Relaxed surfaces of KNb8O14 (P63/mmc)

Miller indices refer to the conventional cell with roughly a = 5.9 Å, c = 19.5 Å. A slab's termination, or an adsorbate's site, needn't be the most stable one. Unless it was free, the lattice is the bulk crystal's, which may come from another functional.

A (10-11) slab (4 K, 32 Nb and 56 O atoms), relaxed in r2SCAN with the first 69 atoms held:
92
Lattice="6.0241 0 0 3.012 19.8879 0 0 0 26.7444" pbc="T T F"
O 6.946 19.401 6.477
O 3.068 17.775 6.621
O 5.967 16.798 7.088
Nb 7.424 17.911 7.713
O 1.365 3.994 7.77
O 4.656 4.017 7.778
Nb 3.078 0.422 7.9
Nb 4.394 17.45 7.899
O 3.026 13.74 8.006
K 6.057 13.793 8.091
Nb 6.017 2.687 8.221
O 4.588 11.187 8.162
O 7.467 11.191 8.166
O 1.384 1.126 8.706
Nb 6.028 9.965 8.666
O 4.506 1.252 8.889
Nb 6.024 4.916 8.978
Nb 3.019 12.083 8.987
O 1.452 8.549 9.081
O 4.575 8.55 9.081
O 2.976 18.498 9.083
O 4.545 15.984 9.27
O 7.53 16.019 9.289
Nb 3.012 7.197 9.686
Nb 3.012 14.731 9.819
O 6.024 3.34 10.015
O 1.495 5.842 10.099
O 4.529 5.842 10.099
Nb 4.612 19.428 10.139
Nb 7.436 19.428 10.139
O 4.257 13.245 10.16
O 7.791 13.245 10.16
K 3.012 3.261 10.306
Nb 6.024 16.969 10.316
O 6.024 10.416 10.449
O 3.012 10.63 10.493
Nb 1.6 9.227 11.083
Nb 4.424 9.227 11.083
O 6.024 0.244 11.288
O 3.012 0.451 11.358
O 6.024 7.891 11.564
O 4.518 17.835 11.564
O 7.53 17.835 11.564
O 3.012 15.331 11.771
O 6.024 15.538 11.841
Nb 1.6 6.555 12.046
Nb 4.424 6.555 12.046
O 3.012 5.152 12.636
O 6.024 5.366 12.68
K 3.012 12.521 12.823
Nb 3.012 18.701 12.813
O 1.767 2.538 12.968
O 4.257 2.538 12.968
O 4.529 9.941 13.029
O 7.519 9.941 13.029
Nb 4.424 16.242 12.99
Nb 7.624 16.242 12.99
O 6.024 12.442 13.114
Nb 3.012 1.051 13.309
Nb 3.012 8.586 13.443
O 4.529 19.66 13.856
O 7.519 19.66 13.856
Nb 3.012 3.647 14.015
O 1.506 7.207 14.081
O 4.518 7.207 14.081
Nb 6.024 10.767 14.148
O 6.024 17.151 14.081
O 4.529 14.642 14.307
O 7.519 14.642 14.307
Nb 6.025 5.78 14.765
Nb 6.081 13.164 14.815
O 3.028 1.943 15.063
K 6.066 1.861 15.118
O 1.535 4.454 15.191
O 4.49 4.461 15.188
Nb 7.437 18.211 15.249
O 4.736 11.857 15.297
O 7.412 11.921 15.281
Nb 3.082 15.449 15.274
Nb 4.447 17.815 15.424
O 3.016 9.057 15.537
O 6.036 9.213 15.782
Nb 1.425 7.821 15.992
Nb 4.611 7.826 15.991
O 2.983 18.929 16.026
O 6.109 17.901 16.528
O 3.944 16.351 16.693
O 3.018 6.793 17.043
Nb 1.459 5.296 17.091
Nb 4.568 5.297 17.089
O 3.014 4.158 17.437
O 6.025 4.772 18.212

A (10-11) slab (4 K, 32 Nb and 56 O atoms), relaxed in r2SCAN with the first 67 atoms held:
92
Lattice="6.0241 0 0 3.012 19.8879 0 0 0 26.7444" pbc="T T F"
O 6.025 4.737 6.079
O 3.014 4.157 6.846
Nb 1.457 5.294 7.188
Nb 4.57 5.295 7.189
O 3.018 6.793 7.208
O 3.942 16.351 7.552
O 6.11 17.898 7.716
Nb 1.424 7.828 8.246
Nb 4.612 7.833 8.247
O 2.983 18.928 8.219
O 6.036 9.222 8.454
O 3.016 9.057 8.715
Nb 4.449 17.815 8.82
O 4.734 11.86 8.946
O 7.413 11.918 8.964
Nb 3.082 15.448 8.971
Nb 7.438 18.211 8.995
K 6.065 1.871 9.131
O 1.526 4.469 9.083
O 4.497 4.478 9.085
O 3.028 1.948 9.18
Nb 6.08 13.161 9.427
Nb 6.024 5.828 9.525
O 4.529 14.642 9.937
O 7.519 14.642 9.937
Nb 6.024 10.767 10.096
Nb 3.012 3.647 10.23
O 1.506 7.207 10.163
O 4.518 7.207 10.163
O 6.024 17.151 10.163
O 4.529 19.66 10.389
O 7.519 19.66 10.389
Nb 3.012 8.586 10.801
Nb 3.012 1.051 10.935
O 6.024 12.442 11.131
O 4.529 9.941 11.215
O 7.519 9.941 11.215
O 1.767 2.538 11.276
O 4.257 2.538 11.276
Nb 4.424 16.242 11.255
Nb 7.624 16.242 11.255
K 3.012 12.521 11.422
Nb 3.012 18.701 11.431
O 3.012 5.152 11.609
O 6.024 5.366 11.564
Nb 1.6 6.555 12.198
Nb 4.424 6.555 12.198
O 6.024 15.538 12.403
O 3.012 15.331 12.473
O 6.024 7.891 12.68
O 4.518 17.835 12.68
O 7.53 17.835 12.68
O 3.012 0.451 12.887
O 6.024 0.244 12.957
Nb 1.6 9.227 13.162
Nb 4.424 9.227 13.162
O 6.024 10.416 13.796
O 3.012 10.63 13.751
K 3.012 3.261 13.939
Nb 6.024 16.969 13.929
O 1.495 5.842 14.145
O 4.529 5.842 14.145
O 4.257 13.245 14.084
O 7.791 13.245 14.084
Nb 4.612 19.428 14.105
Nb 7.436 19.428 14.105
O 6.024 3.34 14.229
Nb 2.819 14.673 14.321
Nb 3.043 7.247 14.569
O 4.493 15.937 14.932
O 7.533 16.02 15.03
O 1.482 8.534 15.174
O 4.591 8.565 15.152
O 2.968 18.513 15.188
O 4.531 1.253 15.335
Nb 6.038 4.922 15.254
Nb 3.254 12.064 15.281
O 1.4 1.116 15.553
Nb 6.157 9.973 15.586
Nb 6.032 2.694 16.028
O 7.543 11.163 16.047
O 4.687 11.185 16.185
O 2.989 13.657 16.235
K 6.106 13.835 16.301
Nb 4.295 17.319 16.308
Nb 3.109 0.45 16.352
O 1.388 3.997 16.457
O 4.68 4.011 16.485
Nb 7.282 17.869 16.466
O 5.85 16.766 17.205
O 2.894 17.349 17.53
O 7.012 19.398 17.729

A (10-11) slab with CO added as an adsorbate (1 C, 4 K, 32 Nb and 57 O atoms), relaxed in r2SCAN with the first 69 atoms held:
94
Lattice="6.0241 0 0 3.012 19.8879 0 0 0 26.7444" pbc="T T F"
O 6.946 19.401 6.477
O 3.068 17.775 6.621
O 5.967 16.798 7.088
Nb 7.424 17.911 7.713
O 1.365 3.994 7.77
O 4.656 4.017 7.778
Nb 3.078 0.422 7.9
Nb 4.394 17.45 7.899
O 3.026 13.74 8.006
K 6.057 13.793 8.091
Nb 6.017 2.687 8.221
O 4.588 11.187 8.162
O 7.467 11.191 8.166
O 1.384 1.126 8.706
Nb 6.028 9.965 8.666
O 4.506 1.252 8.889
Nb 6.024 4.916 8.978
Nb 3.019 12.083 8.987
O 1.452 8.549 9.081
O 4.575 8.55 9.081
O 2.976 18.498 9.083
O 4.545 15.984 9.27
O 7.53 16.019 9.289
Nb 3.012 7.197 9.686
Nb 3.012 14.731 9.819
O 6.024 3.34 10.015
O 1.495 5.842 10.099
O 4.529 5.842 10.099
Nb 4.612 19.428 10.139
Nb 7.436 19.428 10.139
O 4.257 13.245 10.16
O 7.791 13.245 10.16
K 3.012 3.261 10.306
Nb 6.024 16.969 10.316
O 6.024 10.416 10.449
O 3.012 10.63 10.493
Nb 1.6 9.227 11.083
Nb 4.424 9.227 11.083
O 6.024 0.244 11.288
O 3.012 0.451 11.358
O 6.024 7.891 11.564
O 4.518 17.835 11.564
O 7.53 17.835 11.564
O 3.012 15.331 11.771
O 6.024 15.538 11.841
Nb 1.6 6.555 12.046
Nb 4.424 6.555 12.046
O 3.012 5.152 12.636
O 6.024 5.366 12.68
K 3.012 12.521 12.823
Nb 3.012 18.701 12.813
O 1.767 2.538 12.968
O 4.257 2.538 12.968
O 4.529 9.941 13.029
O 7.519 9.941 13.029
Nb 4.424 16.242 12.99
Nb 7.624 16.242 12.99
O 6.024 12.442 13.114
Nb 3.012 1.051 13.309
Nb 3.012 8.586 13.443
O 4.529 19.66 13.856
O 7.519 19.66 13.856
Nb 3.012 3.647 14.015
O 1.506 7.207 14.081
O 4.518 7.207 14.081
Nb 6.024 10.767 14.148
O 6.024 17.151 14.081
O 4.529 14.642 14.307
O 7.519 14.642 14.307
Nb 6.064 13.329 14.696
Nb 6.054 5.826 14.763
O 3.029 1.987 15.091
O 4.515 4.471 15.128
K 6.041 1.843 15.216
O 1.481 4.398 15.209
O 4.792 11.928 15.206
O 7.318 11.991 15.204
Nb 3.083 15.51 15.305
Nb 7.472 18.207 15.251
O 6.053 9.246 15.424
Nb 4.466 17.855 15.413
O 3.02 8.98 15.608
O 3.005 18.959 16.04
Nb 1.439 7.803 16.06
Nb 4.616 7.784 16.066
O 6.133 17.925 16.524
O 3.019 6.593 16.551
O 3.993 16.375 16.697
Nb 4.479 5.108 17.01
Nb 1.308 4.829 17.156
C 6.07 6.46 17.254
O 5.888 3.679 17.5
O 6.062 7.84 17.612
O 2.921 4.542 18.161

A (10-11) slab (4 K, 32 Nb and 56 O atoms), relaxed in r2SCAN with the first 69 atoms held:
92
Lattice="6.0241 0 0 3.012 19.8879 0 0 0 26.7444" pbc="T T F"
O 6.946 19.401 6.477
O 3.068 17.775 6.621
O 5.967 16.798 7.088
Nb 7.424 17.911 7.713
O 1.365 3.994 7.77
O 4.656 4.017 7.778
Nb 3.078 0.422 7.9
Nb 4.394 17.45 7.899
O 3.026 13.74 8.006
K 6.057 13.793 8.091
Nb 6.017 2.687 8.221
O 4.588 11.187 8.162
O 7.467 11.191 8.166
O 1.384 1.126 8.706
Nb 6.028 9.965 8.666
O 4.506 1.252 8.889
Nb 6.024 4.916 8.978
Nb 3.019 12.083 8.987
O 1.452 8.549 9.081
O 4.575 8.55 9.081
O 2.976 18.498 9.083
O 4.545 15.984 9.27
O 7.53 16.019 9.289
Nb 3.012 7.197 9.686
Nb 3.012 14.731 9.819
O 6.024 3.34 10.015
O 1.495 5.842 10.099
O 4.529 5.842 10.099
Nb 4.612 19.428 10.139
Nb 7.436 19.428 10.139
O 4.257 13.245 10.16
O 7.791 13.245 10.16
K 3.012 3.261 10.306
Nb 6.024 16.969 10.316
O 6.024 10.416 10.449
O 3.012 10.63 10.493
Nb 1.6 9.227 11.083
Nb 4.424 9.227 11.083
O 6.024 0.244 11.288
O 3.012 0.451 11.358
O 6.024 7.891 11.564
O 4.518 17.835 11.564
O 7.53 17.835 11.564
O 3.012 15.331 11.771
O 6.024 15.538 11.841
Nb 1.6 6.555 12.046
Nb 4.424 6.555 12.046
O 3.012 5.152 12.636
O 6.024 5.366 12.68
K 3.012 12.521 12.823
Nb 3.012 18.701 12.813
O 1.767 2.538 12.968
O 4.257 2.538 12.968
O 4.529 9.941 13.029
O 7.519 9.941 13.029
Nb 4.424 16.242 12.99
Nb 7.624 16.242 12.99
O 6.024 12.442 13.114
Nb 3.012 1.051 13.309
Nb 3.012 8.586 13.443
O 4.529 19.66 13.856
O 7.519 19.66 13.856
Nb 3.012 3.647 14.015
O 1.506 7.207 14.081
O 4.518 7.207 14.081
Nb 6.024 10.767 14.148
O 6.024 17.151 14.081
O 4.529 14.642 14.307
O 7.519 14.642 14.307
Nb 6.033 5.791 14.691
Nb 6.062 13.339 14.693
O 3.032 1.953 15.076
K 6.052 1.92 15.211
O 1.507 4.408 15.168
O 4.556 4.46 15.23
O 4.789 11.94 15.19
O 7.304 11.994 15.203
Nb 7.472 18.211 15.25
Nb 3.083 15.514 15.306
Nb 4.464 17.864 15.41
O 6.008 9.284 15.511
O 2.912 8.994 15.583
Nb 4.579 7.838 15.977
O 3.002 18.964 16.04
Nb 1.313 7.71 16.083
O 3.008 6.554 16.291
O 6.13 17.93 16.52
O 3.982 16.387 16.697
Nb 1.643 5.142 17.113
Nb 4.62 5.377 17.133
O 6.112 4.294 17.763
O 3.116 5.204 18.363

A (10-11) slab (4 K, 32 Nb and 56 O atoms), relaxed in HSE06+D4 with the first 69 atoms held:
92
Lattice="6.0241 0 0 3.012 19.8879 0 0 0 26.7444" pbc="T T F"
O 6.946 19.401 6.477
O 3.068 17.775 6.621
O 5.967 16.798 7.088
Nb 7.424 17.911 7.713
O 1.365 3.994 7.77
O 4.656 4.017 7.778
Nb 3.078 0.422 7.9
Nb 4.394 17.45 7.899
O 3.026 13.74 8.006
K 6.057 13.793 8.091
Nb 6.017 2.687 8.221
O 4.588 11.187 8.162
O 7.467 11.191 8.166
O 1.384 1.126 8.706
Nb 6.028 9.965 8.666
O 4.506 1.252 8.889
Nb 6.024 4.916 8.978
Nb 3.019 12.083 8.987
O 1.452 8.549 9.081
O 4.575 8.55 9.081
O 2.976 18.498 9.083
O 4.545 15.984 9.27
O 7.53 16.019 9.289
Nb 3.012 7.197 9.686
Nb 3.012 14.731 9.819
O 6.024 3.34 10.015
O 1.495 5.842 10.099
O 4.529 5.842 10.099
Nb 4.612 19.428 10.139
Nb 7.436 19.428 10.139
O 4.257 13.245 10.16
O 7.791 13.245 10.16
K 3.012 3.261 10.306
Nb 6.024 16.969 10.316
O 6.024 10.416 10.449
O 3.012 10.63 10.493
Nb 1.6 9.227 11.083
Nb 4.424 9.227 11.083
O 6.024 0.244 11.288
O 3.012 0.451 11.358
O 6.024 7.891 11.564
O 4.518 17.835 11.564
O 7.53 17.835 11.564
O 3.012 15.331 11.771
O 6.024 15.538 11.841
Nb 1.6 6.555 12.046
Nb 4.424 6.555 12.046
O 3.012 5.152 12.636
O 6.024 5.366 12.68
K 3.012 12.521 12.823
Nb 3.012 18.701 12.813
O 1.767 2.538 12.968
O 4.257 2.538 12.968
O 4.529 9.941 13.029
O 7.519 9.941 13.029
Nb 4.424 16.242 12.99
Nb 7.624 16.242 12.99
O 6.024 12.442 13.114
Nb 3.012 1.051 13.309
Nb 3.012 8.586 13.443
O 4.529 19.66 13.856
O 7.519 19.66 13.856
Nb 3.012 3.647 14.015
O 1.506 7.207 14.081
O 4.518 7.207 14.081
Nb 6.024 10.767 14.148
O 6.024 17.151 14.081
O 4.529 14.642 14.307
O 7.519 14.642 14.307
Nb 6.024 5.79 14.733
Nb 6.084 13.11 14.814
O 3.027 1.963 15.042
K 6.076 1.827 15.121
O 1.531 4.47 15.152
O 4.492 4.477 15.152
Nb 3.086 15.438 15.248
Nb 7.418 18.213 15.226
O 4.739 11.818 15.302
O 7.42 11.879 15.272
Nb 4.412 17.803 15.382
O 3.016 9.004 15.53
O 6.034 9.163 15.82
Nb 1.421 7.803 15.975
Nb 4.615 7.808 15.975
O 2.955 18.904 15.998
O 6.059 18.035 16.475
O 3.975 16.339 16.643
Nb 1.458 5.278 17.038
Nb 4.563 5.276 17.036
O 3.016 6.761 17.004
O 3.012 4.141 17.36
O 6.022 4.733 18.132

A (10-11) slab with CO added as an adsorbate (1 C, 4 K, 32 Nb and 57 O atoms), relaxed in HSE06+D4 with the first 69 atoms held:
94
Lattice="6.0241 0 0 3.012 19.8879 0 0 0 26.7444" pbc="T T F"
O 6.946 19.401 6.477
O 3.068 17.775 6.621
O 5.967 16.798 7.088
Nb 7.424 17.911 7.713
O 1.365 3.994 7.77
O 4.656 4.017 7.778
Nb 3.078 0.422 7.9
Nb 4.394 17.45 7.899
O 3.026 13.74 8.006
K 6.057 13.793 8.091
Nb 6.017 2.687 8.221
O 4.588 11.187 8.162
O 7.467 11.191 8.166
O 1.384 1.126 8.706
Nb 6.028 9.965 8.666
O 4.506 1.252 8.889
Nb 6.024 4.916 8.978
Nb 3.019 12.083 8.987
O 1.452 8.549 9.081
O 4.575 8.55 9.081
O 2.976 18.498 9.083
O 4.545 15.984 9.27
O 7.53 16.019 9.289
Nb 3.012 7.197 9.686
Nb 3.012 14.731 9.819
O 6.024 3.34 10.015
O 1.495 5.842 10.099
O 4.529 5.842 10.099
Nb 4.612 19.428 10.139
Nb 7.436 19.428 10.139
O 4.257 13.245 10.16
O 7.791 13.245 10.16
K 3.012 3.261 10.306
Nb 6.024 16.969 10.316
O 6.024 10.416 10.449
O 3.012 10.63 10.493
Nb 1.6 9.227 11.083
Nb 4.424 9.227 11.083
O 6.024 0.244 11.288
O 3.012 0.451 11.358
O 6.024 7.891 11.564
O 4.518 17.835 11.564
O 7.53 17.835 11.564
O 3.012 15.331 11.771
O 6.024 15.538 11.841
Nb 1.6 6.555 12.046
Nb 4.424 6.555 12.046
O 3.012 5.152 12.636
O 6.024 5.366 12.68
K 3.012 12.521 12.823
Nb 3.012 18.701 12.813
O 1.767 2.538 12.968
O 4.257 2.538 12.968
O 4.529 9.941 13.029
O 7.519 9.941 13.029
Nb 4.424 16.242 12.99
Nb 7.624 16.242 12.99
O 6.024 12.442 13.114
Nb 3.012 1.051 13.309
Nb 3.012 8.586 13.443
O 4.529 19.66 13.856
O 7.519 19.66 13.856
Nb 3.012 3.647 14.015
O 1.506 7.207 14.081
O 4.518 7.207 14.081
Nb 6.024 10.767 14.148
O 6.024 17.151 14.081
O 4.529 14.642 14.307
O 7.519 14.642 14.307
Nb 6.064 13.354 14.634
Nb 6.055 5.838 14.745
O 3.03 1.992 15.065
O 4.505 4.493 15.08
K 6.043 1.849 15.229
O 1.49 4.415 15.168
O 4.817 11.938 15.165
O 7.288 12.013 15.172
Nb 7.473 18.209 15.226
Nb 3.088 15.534 15.292
O 6.059 9.267 15.377
Nb 4.442 17.867 15.364
O 3.017 8.975 15.585
Nb 1.442 7.798 16.037
Nb 4.616 7.786 16.042
O 2.99 18.946 16.021
O 3.027 6.611 16.523
O 6.103 18.067 16.461
O 4.057 16.377 16.641
Nb 4.485 5.16 16.95
Nb 1.302 4.862 17.112
C 6.083 6.496 17.214
O 5.894 3.728 17.452
O 6.055 7.85 17.579
O 2.914 4.535 18.068
